Relaxed structures: Pm-3m SrTiO3(100) on I-42d ZnSnP2(100)

4 cells of SrTiO3(100) on 1 of ZnSnP2(100), with [011] along [010]; the film is strained by +2.2% and +2.0% in the plane and −1.0% along its normal. The learned potential PET-MAD placed the film on the substrate, for up to three pairs of terminations. DFT then relaxed up to 6 Å on each side of the interface, with the rest of the substrate held and the rest of the film rigid, and the same atoms of each slab alone.

The interface (60 O, 32 P, 16 Sn, 20 Sr, 20 Ti and 16 Zn atoms), relaxed in r2SCAN+rVV10:
164
Lattice="5.6306 0 0 0 11.2849 0 0 0 56" pbc="T T F"
P 1.908 7.796 7.223
P 3.415 9.414 7.193
Sn 2.365 0.152 8.607
Sn 5.529 8.641 8.645
Zn 2.511 6.189 8.819
Zn 0.534 2.205 9.087
P 1.469 4.253 9.837
P 4.263 1.264 10.022
P 4.208 7.052 10.114
P 1.33 9.898 10.313
Sn 2.878 2.81 11.45
Sn 0.032 5.601 11.492
Zn 2.808 8.47 11.471
Zn 5.595 11.284 11.539
P 4.223 9.874 12.774
P 1.285 1.411 12.898
P 1.531 7.053 12.898
P 4.223 4.232 13.021
Sn 2.815 0 14.305
Zn 0 2.821 14.305
Zn 2.815 5.642 14.305
Sn 0 8.464 14.305
P 1.408 4.232 15.59
P 4.346 1.411 15.713
P 4.1 7.053 15.713
P 1.408 9.874 15.836
Zn 0 0 17.121
Sn 2.815 2.821 17.121
Sn 0 5.642 17.121
Zn 2.815 8.464 17.121
P 4.223 9.874 18.405
P 1.285 1.411 18.528
P 1.531 7.053 18.528
P 4.223 4.232 18.651
Sn 2.815 0 19.936
Zn 0 2.821 19.936
Zn 2.815 5.642 19.936
Sn 0 8.464 19.936
P 1.408 4.232 21.22
P 4.346 1.411 21.343
P 4.1 7.053 21.343
P 1.408 9.874 21.467
Zn 0 0 22.751
Sn 2.815 2.821 22.751
Sn 0 5.642 22.751
Zn 2.815 8.464 22.751
P 4.223 9.874 24.036
P 1.3 1.386 24.174
P 1.534 7.059 24.186
P 4.241 4.213 24.261
Sn 2.85 -0.001 25.604
Zn 5.622 2.794 25.557
Zn 2.841 5.583 25.552
Sn 5.571 8.46 25.57
P 1.392 4.204 26.783
P 4.293 1.492 27.03
P 4.198 6.931 27.015
P 1.361 9.889 27.14
Zn 2.322 7.911 27.868
Zn 0.254 0.387 28.254
Sn 0.52 5.954 28.411
Sn 2.77 2.967 28.489
P 4.947 4.068 29.739
P 1.886 0.885 29.823
O 4.338 4.605 31.181
O 1.471 1.602 31.26
Sr 4.576 1.296 31.53
O 1.805 7.189 31.501
O 4.608 9.791 31.482
Sr 1.765 4.342 31.638
Sr 4.469 7.15 31.619
Sr 1.669 9.736 31.618
O 3.067 0.066 33.221
O 0.299 2.909 33.237
O 3.159 2.857 33.188
O 0.31 0.085 33.333
O 0.281 5.673 33.31
Ti 1.675 7.09 33.346
Ti 4.493 9.886 33.314
Ti 1.688 1.445 33.38
Ti 4.512 4.271 33.427
O 3.13 5.655 33.394
O 0.299 8.488 33.46
O 3.123 8.518 33.459
O 1.73 1.519 35.231
Sr 4.514 1.405 35.343
O 4.528 4.22 35.258
O 1.71 7.054 35.323
O 4.514 10.007 35.307
Sr 1.698 4.331 35.371
Sr 4.501 7.153 35.355
Sr 1.691 9.878 35.351
O 0.297 0.055 37.228
O 3.112 0.055 37.228
Ti 1.705 1.465 37.228
O 0.297 2.876 37.228
O 3.112 2.876 37.228
Ti 4.52 4.287 37.228
O 0.297 5.697 37.228
O 3.112 5.697 37.228
Ti 1.705 7.108 37.228
O 0.297 8.518 37.228
O 3.112 8.518 37.228
Ti 4.52 9.929 37.228
O 1.705 1.465 39.159
Sr 4.52 1.465 39.159
Sr 1.705 4.287 39.159
O 4.52 4.287 39.159
O 1.705 7.108 39.159
Sr 4.52 7.108 39.159
Sr 1.705 9.929 39.159
O 4.52 9.929 39.159
O 0.297 0.055 41.091
O 3.112 0.055 41.091
Ti 1.705 1.465 41.091
O 0.297 2.876 41.091
O 3.112 2.876 41.091
Ti 4.52 4.287 41.091
O 0.297 5.697 41.091
O 3.112 5.697 41.091
Ti 1.705 7.108 41.091
O 0.297 8.518 41.091
O 3.112 8.518 41.091
Ti 4.52 9.929 41.091
O 1.705 1.465 43.023
Sr 4.52 1.465 43.023
Sr 1.705 4.287 43.023
O 4.52 4.287 43.023
O 1.705 7.108 43.023
Sr 4.52 7.108 43.023
Sr 1.705 9.929 43.023
O 4.52 9.929 43.023
O 3.155 0.034 44.943
O 0.34 0.058 44.94
Ti 1.588 1.48 44.926
O 0.34 2.855 44.943
O 3.156 2.879 44.94
Ti 4.404 4.301 44.926
O 0.34 5.7 44.94
O 3.155 5.676 44.943
Ti 1.588 7.122 44.926
O 0.34 8.498 44.943
O 3.156 8.522 44.94
Ti 4.404 9.944 44.926
O 1.738 1.434 46.873
O 4.553 4.255 46.873
O 1.738 7.077 46.873
O 4.553 9.898 46.873
Sr 4.488 1.53 46.99
Sr 1.673 4.352 46.99
Sr 4.488 7.173 46.99
Sr 1.673 9.994 46.99
Ti 1.701 1.6 48.694
Ti 4.516 4.421 48.694
Ti 1.701 7.242 48.694
Ti 4.516 10.064 48.694
O 0.328 2.803 48.768
O 3.098 2.809 48.781
O 0.282 5.63 48.781
O 3.143 5.624 48.768
O 0.328 8.445 48.768
O 3.098 8.451 48.781
O 0.282 11.273 48.781
O 3.143 11.267 48.768

The strained slab of Pm-3m SrTiO3(100) alone (60 O, 20 Sr and 20 Ti atoms), relaxed in r2SCAN+rVV10:
100
Lattice="5.6306 0 0 0 11.2849 0 0 0 30.72" pbc="T T F"
O 1.687 1.472 6.692
O 4.483 4.292 6.692
O 1.691 7.115 6.692
O 4.483 9.935 6.692
Sr 4.487 1.608 6.933
Sr 1.683 4.427 6.934
Sr 4.484 7.249 6.933
Sr 1.682 10.07 6.932
O 0.255 0.111 8.613
O 3.096 0.106 8.621
Ti 1.677 1.603 8.568
O 0.285 2.932 8.614
O 3.074 2.928 8.622
Ti 4.492 4.425 8.568
O 3.097 5.748 8.622
O 0.255 5.753 8.612
Ti 1.676 7.247 8.568
O 0.285 8.574 8.613
O 3.074 8.571 8.623
Ti 4.492 10.067 8.568
O 1.675 1.5 10.553
Sr 4.492 1.552 10.613
O 4.497 4.321 10.553
Sr 1.676 4.373 10.613
O 1.675 7.142 10.553
Sr 4.491 7.193 10.613
Sr 1.676 10.015 10.613
O 4.496 9.964 10.553
O 0.27 0.11 12.47
O 3.085 0.11 12.47
Ti 1.677 1.521 12.47
O 0.27 2.931 12.47
O 3.085 2.931 12.47
Ti 4.492 4.342 12.47
O 0.27 5.753 12.47
O 3.085 5.753 12.47
Ti 1.677 7.163 12.47
O 0.27 8.574 12.47
O 3.085 8.574 12.47
Ti 4.492 9.984 12.47
O 1.677 1.521 14.402
Sr 4.492 1.521 14.402
Sr 1.677 4.342 14.402
O 4.492 4.342 14.402
O 1.677 7.163 14.402
Sr 4.492 7.163 14.402
Sr 1.677 9.984 14.402
O 4.492 9.984 14.402
O 0.27 0.11 16.333
O 3.085 0.11 16.333
Ti 1.677 1.521 16.333
O 0.27 2.931 16.333
O 3.085 2.931 16.333
Ti 4.492 4.342 16.333
O 0.27 5.753 16.333
O 3.085 5.753 16.333
Ti 1.677 7.163 16.333
O 0.27 8.574 16.333
O 3.085 8.574 16.333
Ti 4.492 9.984 16.333
O 1.677 1.521 18.265
Sr 4.492 1.521 18.265
Sr 1.677 4.342 18.265
O 4.492 4.342 18.265
O 1.677 7.163 18.265
Sr 4.492 7.163 18.265
Sr 1.677 9.984 18.265
O 4.492 9.984 18.265
O 0.313 0.113 20.182
O 3.128 0.089 20.185
Ti 1.561 1.535 20.168
O 0.313 2.91 20.185
O 3.128 2.934 20.182
Ti 4.376 4.356 20.168
O 3.128 5.732 20.185
O 0.313 5.756 20.182
Ti 1.561 7.178 20.168
O 0.313 8.553 20.185
O 3.128 8.577 20.182
Ti 4.376 9.999 20.168
O 1.71 1.489 22.115
O 4.526 4.311 22.115
O 1.71 7.132 22.115
O 4.526 9.953 22.115
Sr 4.461 1.586 22.233
Sr 1.646 4.407 22.233
Sr 4.461 7.228 22.233
Sr 1.646 10.05 22.233
Ti 1.674 1.655 23.936
Ti 4.489 4.476 23.936
Ti 1.674 7.298 23.936
Ti 4.489 10.119 23.936
O 0.255 0.043 24.024
O 3.116 0.037 24.01
O 0.301 2.858 24.01
O 3.07 2.864 24.024
O 0.255 5.685 24.024
O 3.116 5.679 24.01
O 0.301 8.501 24.01
O 3.07 8.507 24.024

The interface (60 O, 32 P, 16 Sn, 20 Sr, 20 Ti and 16 Zn atoms), relaxed in r2SCAN+rVV10:
164
Lattice="5.6306 0 0 0 11.2849 0 0 0 56" pbc="T T F"
P 1.908 7.796 7.319
P 3.415 9.414 7.29
Sn 2.365 0.152 8.704
Sn 5.529 8.641 8.741
Zn 2.511 6.189 8.916
Zn 0.534 2.205 9.183
P 1.469 4.253 9.934
P 4.263 1.264 10.119
P 4.208 7.052 10.21
P 1.33 9.898 10.41
Sn 2.878 2.81 11.547
Sn 0.032 5.601 11.588
Zn 2.808 8.47 11.568
Zn 5.595 11.284 11.636
P 4.223 9.874 12.871
P 1.285 1.411 12.994
P 1.531 7.053 12.994
P 4.223 4.232 13.117
Sn 2.815 0 14.402
Zn 0 2.821 14.402
Zn 2.815 5.642 14.402
Sn 0 8.464 14.402
P 1.408 4.232 15.686
P 4.346 1.411 15.809
P 4.1 7.053 15.809
P 1.408 9.874 15.933
Zn 0 0 17.217
Sn 2.815 2.821 17.217
Sn 0 5.642 17.217
Zn 2.815 8.464 17.217
P 4.223 9.874 18.502
P 1.285 1.411 18.625
P 1.531 7.053 18.625
P 4.223 4.232 18.748
Sn 2.815 0 20.032
Zn 0 2.821 20.032
Zn 2.815 5.642 20.032
Sn 0 8.464 20.032
P 1.408 4.232 21.317
P 4.346 1.411 21.44
P 4.1 7.053 21.44
P 1.408 9.874 21.563
Zn 0 0 22.848
Sn 2.815 2.821 22.848
Sn 0 5.642 22.848
Zn 2.815 8.464 22.848
P 4.223 9.874 24.132
P 1.282 1.409 24.268
P 1.547 7.048 24.271
P 4.244 4.215 24.368
Sn 5.589 8.449 25.648
Sn 2.819 0.002 25.675
Zn 0.022 2.83 25.681
Zn 2.84 5.583 25.659
P 1.373 4.279 26.957
P 4.271 1.489 27.081
P 4.198 6.953 27.093
P 1.333 9.905 27.222
Zn 2.413 8.03 28.024
Zn 0.094 0.287 28.368
Sn 2.809 2.98 28.552
Sn 0.515 6.119 28.553
P 4.865 4.136 29.635
P 1.842 0.939 29.729
O 4.66 9.862 31.167
O 1.77 4.184 31.329
O 4.524 4.317 31.255
O 4.441 7.063 31.328
O 1.628 1.313 31.367
O 4.486 1.422 31.374
Ti 0.16 2.64 31.387
O 1.816 9.7 31.407
Ti 3.177 10.906 31.39
Ti 2.879 5.636 31.486
Ti 0.164 8.299 31.472
O 1.604 6.969 31.559
O 0.223 2.855 33.23
O 3.179 11.154 33.237
Sr 3.032 2.698 33.275
Sr 0.186 5.519 33.323
O 3.147 5.517 33.266
O 0.12 8.466 33.261
Sr 0.265 11.14 33.29
Sr 3.017 8.333 33.362
O 1.656 1.333 35.126
O 1.633 6.97 35.142
O 4.48 1.333 35.182
Ti 0.226 2.713 35.236
O 4.455 4.144 35.226
O 1.65 4.159 35.201
O 4.461 6.973 35.211
O 1.652 9.793 35.169
Ti 3.068 11.174 35.232
Ti 3.044 5.514 35.264
Ti 0.214 8.359 35.267
O 4.464 9.795 35.254
O 0.24 2.736 37.138
Sr 3.055 2.736 37.138
Sr 0.24 5.557 37.138
O 3.055 5.557 37.138
O 0.24 8.378 37.138
Sr 3.055 8.378 37.138
Sr 0.24 11.199 37.138
O 3.055 11.199 37.138
O 1.647 1.325 39.07
O 4.463 1.325 39.07
Ti 0.24 2.736 39.07
O 1.647 4.146 39.07
O 4.463 4.146 39.07
Ti 3.055 5.557 39.07
O 1.647 6.968 39.07
O 4.463 6.968 39.07
Ti 0.24 8.378 39.07
O 1.647 9.789 39.07
O 4.463 9.789 39.07
Ti 3.055 11.199 39.07
O 0.24 2.736 41.002
Sr 3.055 2.736 41.002
Sr 0.24 5.557 41.002
O 3.055 5.557 41.002
O 0.24 8.378 41.002
Sr 3.055 8.378 41.002
Sr 0.24 11.199 41.002
O 3.055 11.199 41.002
O 1.647 1.325 42.934
O 4.463 1.325 42.934
Ti 0.24 2.736 42.934
O 1.647 4.146 42.934
O 4.463 4.146 42.934
Ti 3.055 5.557 42.934
O 1.647 6.968 42.934
O 4.463 6.968 42.934
Ti 0.24 8.378 42.934
O 1.647 9.789 42.934
O 4.463 9.789 42.934
Ti 3.055 11.199 42.934
O 0.234 2.732 44.844
Sr 3.066 2.74 44.792
Sr 0.251 5.562 44.792
O 3.049 5.553 44.844
O 0.234 8.374 44.844
Sr 3.066 8.383 44.792
Sr 0.251 11.204 44.792
O 3.049 11.196 44.844
O 1.651 1.329 46.791
O 4.462 1.321 46.791
Ti 0.267 2.746 46.842
O 1.647 4.142 46.791
O 4.466 4.15 46.791
Ti 3.083 5.567 46.842
O 1.651 6.971 46.791
O 4.462 6.963 46.791
Ti 0.267 8.389 46.842
O 1.647 9.784 46.791
O 4.466 9.792 46.791
Ti 3.083 11.21 46.842
Sr 3.081 2.747 48.466
Sr 0.266 5.568 48.466
Sr 3.081 8.389 48.466
Sr 0.266 11.211 48.466
O 0.226 2.729 48.711
O 3.041 5.55 48.711
O 0.226 8.372 48.711
O 3.041 11.193 48.711

The strained slab of Pm-3m SrTiO3(100) alone (60 O, 20 Sr and 20 Ti atoms), relaxed in r2SCAN+rVV10:
100
Lattice="5.6306 0 0 0 11.2849 0 0 0 30.72" pbc="T T F"
O 1.724 1.325 6.703
O 4.539 1.377 6.702
O 4.54 4.146 6.703
O 1.724 4.198 6.702
O 1.724 6.967 6.703
O 4.539 7.019 6.702
O 1.724 9.84 6.702
O 4.539 9.789 6.703
Ti 0.104 2.762 6.775
Ti 2.919 5.584 6.775
Ti 0.104 8.405 6.775
Ti 2.919 11.226 6.775
Sr 2.972 2.764 8.478
Sr 0.156 5.585 8.478
Sr 2.972 8.406 8.478
Sr 0.156 11.228 8.478
O 0.295 2.76 8.596
O 3.11 5.582 8.596
O 0.295 8.403 8.596
O 3.11 11.224 8.596
O 1.688 1.338 10.53
O 4.503 1.362 10.53
Ti 0.115 2.763 10.541
O 1.688 4.183 10.53
O 4.503 4.159 10.53
Ti 2.93 5.584 10.541
O 1.688 6.98 10.53
O 4.503 7.005 10.53
Ti 0.115 8.405 10.541
O 1.688 9.826 10.53
O 4.503 9.801 10.53
Ti 2.93 11.226 10.541
O 0.237 2.761 12.45
Sr 3.052 2.761 12.45
Sr 0.237 5.582 12.45
O 3.052 5.582 12.45
O 0.237 8.404 12.45
Sr 3.052 8.404 12.45
Sr 0.237 11.225 12.45
O 3.052 11.225 12.45
O 1.644 1.351 14.382
O 4.46 1.351 14.382
Ti 0.237 2.761 14.382
O 1.644 4.172 14.382
O 4.46 4.172 14.382
Ti 3.052 5.582 14.382
O 1.644 6.993 14.382
O 4.46 6.993 14.382
Ti 0.237 8.404 14.382
O 1.644 9.814 14.382
O 4.46 9.814 14.382
Ti 3.052 11.225 14.382
O 0.237 2.761 16.314
Sr 3.052 2.761 16.314
Sr 0.237 5.582 16.314
O 3.052 5.582 16.314
O 0.237 8.404 16.314
Sr 3.052 8.404 16.314
Sr 0.237 11.225 16.314
O 3.052 11.225 16.314
O 1.644 1.351 18.245
O 4.46 1.351 18.245
Ti 0.237 2.761 18.245
O 1.644 4.172 18.245
O 4.46 4.172 18.245
Ti 3.052 5.582 18.245
O 1.644 6.993 18.245
O 4.46 6.993 18.245
Ti 0.237 8.404 18.245
O 1.644 9.814 18.245
O 4.46 9.814 18.245
Ti 3.052 11.225 18.245
Sr 3.063 2.766 20.104
Sr 0.248 5.587 20.104
Sr 3.063 8.409 20.104
Sr 0.248 11.23 20.104
O 0.231 2.757 20.156
O 3.046 5.579 20.156
O 0.231 8.4 20.156
O 3.046 11.221 20.156
O 4.459 1.346 22.104
O 1.648 1.354 22.103
O 1.643 4.168 22.104
O 4.463 4.176 22.103
O 1.648 6.997 22.103
O 4.459 6.989 22.104
O 1.643 9.81 22.104
O 4.463 9.818 22.103
Ti 0.264 2.772 22.154
Ti 3.08 5.593 22.154
Ti 0.264 8.414 22.154
Ti 3.08 11.236 22.154
Sr 3.078 2.773 23.778
Sr 0.263 5.594 23.778
Sr 3.078 8.415 23.778
Sr 0.263 11.236 23.778
O 0.223 2.755 24.023
O 3.038 5.576 24.023
O 0.223 8.397 24.023
O 3.038 11.219 24.023
